Relaxed structures: P-6m2 ZrTe(10-11) on Cmcm ZrSi2(001)

7 cells of ZrTe(10-11) on 5 of ZrSi2(001), with [1-10-1] along [1-10]; the film is strained by +1.2% and +0.1% in the plane and −0.1% along its normal. The learned potential PET-MAD placed the film on the substrate, for up to three pairs of terminations. DFT then relaxed up to 6 Å on each side of the interface, with the rest of the substrate held and the rest of the film rigid, and the same atoms of each slab alone.

The interface (70 Si, 35 Te and 70 Zr atoms), relaxed in r2SCAN+rVV10:
175
Lattice="-1.841 7.4057 0 -16.5692 -7.4057 0 0 0 38.4" pbc="T T F"
Si -16.565 -0.525 7.216
Si -12.883 -0.525 7.216
Si -9.201 -0.525 7.216
Si -5.519 -0.525 7.216
Si -1.837 -0.525 7.216
Zr -16.568 -5.863 7.458
Si -14.725 -3.786 7.525
Si -11.043 -3.786 7.525
Zr -14.727 1.543 7.458
Zr -11.045 1.543 7.458
Zr -7.363 1.543 7.458
Zr -3.681 1.543 7.458
Si -9.201 3.62 7.525
Si -5.519 3.62 7.525
Si -1.837 3.62 7.525
Zr -14.727 -1.543 9.136
Zr -11.045 -1.543 9.136
Zr -7.363 -1.543 9.136
Zr -3.681 -1.543 9.136
Zr -1.84 5.862 9.136
Si -16.567 -3.703 9.171
Si -12.885 -3.703 9.171
Si -9.203 -3.703 9.171
Si -16.568 0.728 9.212
Si -12.886 0.728 9.212
Si -9.204 0.728 9.212
Si -5.522 0.728 9.212
Si -1.84 0.728 9.212
Si -7.362 3.703 9.171
Si -3.68 3.703 9.171
Si -16.569 -0.804 11.028
Si -12.886 -0.804 11.028
Si -9.204 -0.804 11.028
Si -5.522 -0.804 11.028
Si -1.84 -0.804 11.028
Zr -16.569 -5.837 11.052
Si -14.725 -3.693 11.069
Si -11.043 -3.693 11.069
Zr -14.728 1.568 11.052
Zr -11.046 1.568 11.052
Zr -7.364 1.568 11.052
Zr -3.682 1.568 11.052
Si -9.202 3.712 11.069
Si -5.52 3.712 11.069
Si -1.838 3.712 11.069
Si -16.569 -3.702 12.864
Si -12.887 -3.702 12.864
Si -9.205 -3.702 12.864
Zr -14.728 -1.566 12.864
Zr -11.046 -1.566 12.864
Zr -7.364 -1.565 12.864
Zr -3.682 -1.565 12.864
Si -16.569 0.771 12.864
Si -12.887 0.771 12.864
Si -9.205 0.771 12.864
Si -5.523 0.77 12.864
Si -1.841 0.771 12.864
Si -7.364 3.704 12.864
Si -3.682 3.704 12.864
Zr -1.841 5.84 12.864
Zr -16.549 -5.858 14.701
Si -14.727 -3.704 14.699
Si -11.034 -3.697 14.706
Si -16.571 -0.803 14.716
Si -12.895 -0.759 14.704
Si -9.213 -0.757 14.706
Si -5.518 -0.796 14.709
Si -1.826 -0.764 14.733
Zr -14.729 1.545 14.683
Zr -3.686 1.544 14.69
Zr -11.048 1.561 14.699
Zr -7.379 1.563 14.684
Si -9.225 3.719 14.708
Si -5.526 3.708 14.692
Si -1.83 3.691 14.71
Si -12.863 -3.712 16.512
Zr -11.062 -1.514 16.533
Zr -7.404 -1.503 16.55
Si -12.884 0.746 16.545
Si -5.572 0.732 16.51
Si -1.818 0.792 16.545
Si -7.38 3.738 16.508
Si -3.657 3.676 16.549
Si -16.556 -3.695 16.612
Si -9.184 -3.638 16.616
Zr -14.693 -1.542 16.585
Zr -3.644 -1.533 16.625
Si -16.553 0.662 16.562
Si -9.239 0.732 16.56
Zr -1.853 5.837 16.613
Si -5.514 3.554 18.106
Si -14.61 -3.77 18.232
Zr -16.493 -5.831 18.291
Si -11.105 -3.647 18.262
Zr -14.714 1.483 18.317
Zr -3.79 1.454 18.263
Zr -7.402 1.569 18.278
Zr -11.041 1.662 18.303
Si -1.904 3.569 18.279
Si -5.549 -0.686 18.423
Si -9.015 3.829 18.389
Si -16.552 -0.815 18.52
Si -12.776 -0.58 18.529
Si -9.279 -0.616 18.578
Si -1.781 -0.448 18.6
Zr -14.684 -2.005 20.349
Zr -7.187 -1.323 20.4
Zr -5.975 4.294 20.57
Zr -2.238 2.012 20.686
Zr -11.417 -4.384 20.778
Zr -17.814 -0.157 20.756
Zr -10.015 0.623 20.865
Te -8.637 -3.769 21.022
Te -16.104 -4.514 21.063
Te -11.843 -1.546 21.148
Te -4.12 -0.195 21.104
Te -2.94 4.891 21.061
Te -14.933 0.745 21.176
Te -7.274 1.716 21.158
Zr -17.469 -2.919 23.134
Zr -14.283 -5.058 23.227
Zr -9.789 -1.983 23.18
Zr -2.184 -0.811 23.195
Zr -12.943 0.191 23.211
Zr -5.321 1.293 23.232
Zr -8.53 3.359 23.174
Te -14.622 -2.165 23.55
Te -6.973 -1.133 23.551
Te -17.772 -0.048 23.649
Te -2.494 2.074 23.616
Te -5.679 4.18 23.572
Te -11.465 -4.328 23.665
Te -10.143 0.947 23.698
Zr -12.621 -2.631 25.701
Zr -4.994 -1.573 25.701
Zr -15.777 -0.515 25.701
Zr -8.15 0.543 25.701
Zr -0.523 1.601 25.701
Zr -11.306 2.659 25.701
Zr -3.679 3.716 25.701
Te -14.273 -5.038 26.119
Te -17.429 -2.922 26.119
Te -9.802 -1.864 26.119
Te -2.175 -0.806 26.119
Te -12.958 0.252 26.119
Te -5.331 1.31 26.119
Te -8.487 3.426 26.119
Zr -12.278 -5.485 28.273
Zr -15.434 -3.369 28.273
Zr -7.807 -2.311 28.273
Zr -10.963 -0.195 28.273
Zr -3.336 0.863 28.273
Zr -6.492 2.979 28.273
Zr -2.021 6.153 28.273
Te -12.608 -2.587 28.59
Te -4.981 -1.529 28.59
Te -15.764 -0.471 28.59
Te -8.137 0.587 28.59
Te -0.51 1.645 28.59
Te -11.293 2.703 28.59
Te -3.666 3.761 28.59
Zr -14.946 -6.003 30.508
Zr -10.475 -2.829 30.508
Zr -13.631 -0.714 30.508
Zr -6.004 0.344 30.508
Zr -9.16 2.46 30.508
Zr -1.533 3.518 30.508
Zr -4.689 5.634 30.508
Te -12.203 -5.34 31.246
Te -15.359 -3.225 31.246
Te -7.732 -2.167 31.246
Te -10.888 -0.051 31.246
Te -3.261 1.007 31.246
Te -6.417 3.123 31.246
Te -1.946 6.297 31.246

The strained slab of P-6m2 ZrTe(10-11) alone (35 Te and 35 Zr atoms), relaxed in r2SCAN+rVV10:
70
Lattice="-1.841 7.4057 0 -16.5692 -7.4057 0 0 0 24" pbc="T T F"
Te -16.511 -4.822 6.772
Te -8.883 -3.764 6.772
Te -12.04 -1.648 6.772
Te -4.412 -0.59 6.772
Te -15.196 0.468 6.772
Te -7.569 1.526 6.772
Te -3.098 4.699 6.772
Zr -11.726 -4.561 6.975
Zr -14.883 -2.444 6.975
Zr -7.255 -1.386 6.975
Zr -18.039 -0.328 6.975
Zr -10.413 0.73 6.975
Zr -2.784 1.788 6.975
Zr -5.941 3.904 6.975
Zr -14.354 -5.054 9.012
Zr -17.51 -2.938 9.012
Zr -9.883 -1.88 9.012
Zr -2.256 -0.822 9.012
Zr -13.039 0.236 9.012
Zr -5.412 1.293 9.012
Zr -8.568 3.41 9.012
Te -11.515 -4.264 9.688
Te -14.671 -2.148 9.688
Te -7.044 -1.09 9.688
Te -17.827 -0.032 9.688
Te -10.2 1.026 9.688
Te -2.573 2.084 9.688
Te -5.729 4.2 9.688
Zr -12.653 -2.556 11.688
Zr -5.026 -1.498 11.688
Zr -15.809 -0.44 11.688
Zr -8.182 0.618 11.688
Zr -0.555 1.676 11.688
Zr -11.338 2.734 11.688
Zr -3.711 3.791 11.688
Te -14.305 -4.963 12.105
Te -17.461 -2.847 12.105
Te -9.834 -1.789 12.105
Te -2.207 -0.731 12.105
Te -12.99 0.327 12.105
Te -5.363 1.385 12.105
Te -8.519 3.501 12.105
Zr -12.31 -5.41 14.259
Zr -15.466 -3.294 14.259
Zr -7.839 -2.236 14.259
Zr -10.995 -0.12 14.259
Zr -3.368 0.938 14.259
Zr -6.524 3.054 14.259
Zr -2.053 6.228 14.259
Te -12.64 -2.512 14.577
Te -5.013 -1.454 14.577
Te -15.796 -0.396 14.577
Te -8.169 0.662 14.577
Te -0.541 1.72 14.577
Te -11.325 2.778 14.577
Te -3.697 3.836 14.577
Zr -14.978 -5.928 16.494
Zr -10.507 -2.754 16.494
Zr -13.663 -0.638 16.494
Zr -6.036 0.42 16.494
Zr -9.192 2.535 16.494
Zr -1.565 3.594 16.494
Zr -4.721 5.709 16.494
Te -12.235 -5.265 17.233
Te -15.391 -3.15 17.233
Te -7.764 -2.091 17.233
Te -10.92 0.024 17.233
Te -3.293 1.082 17.233
Te -6.449 3.198 17.233
Te -1.978 6.372 17.233
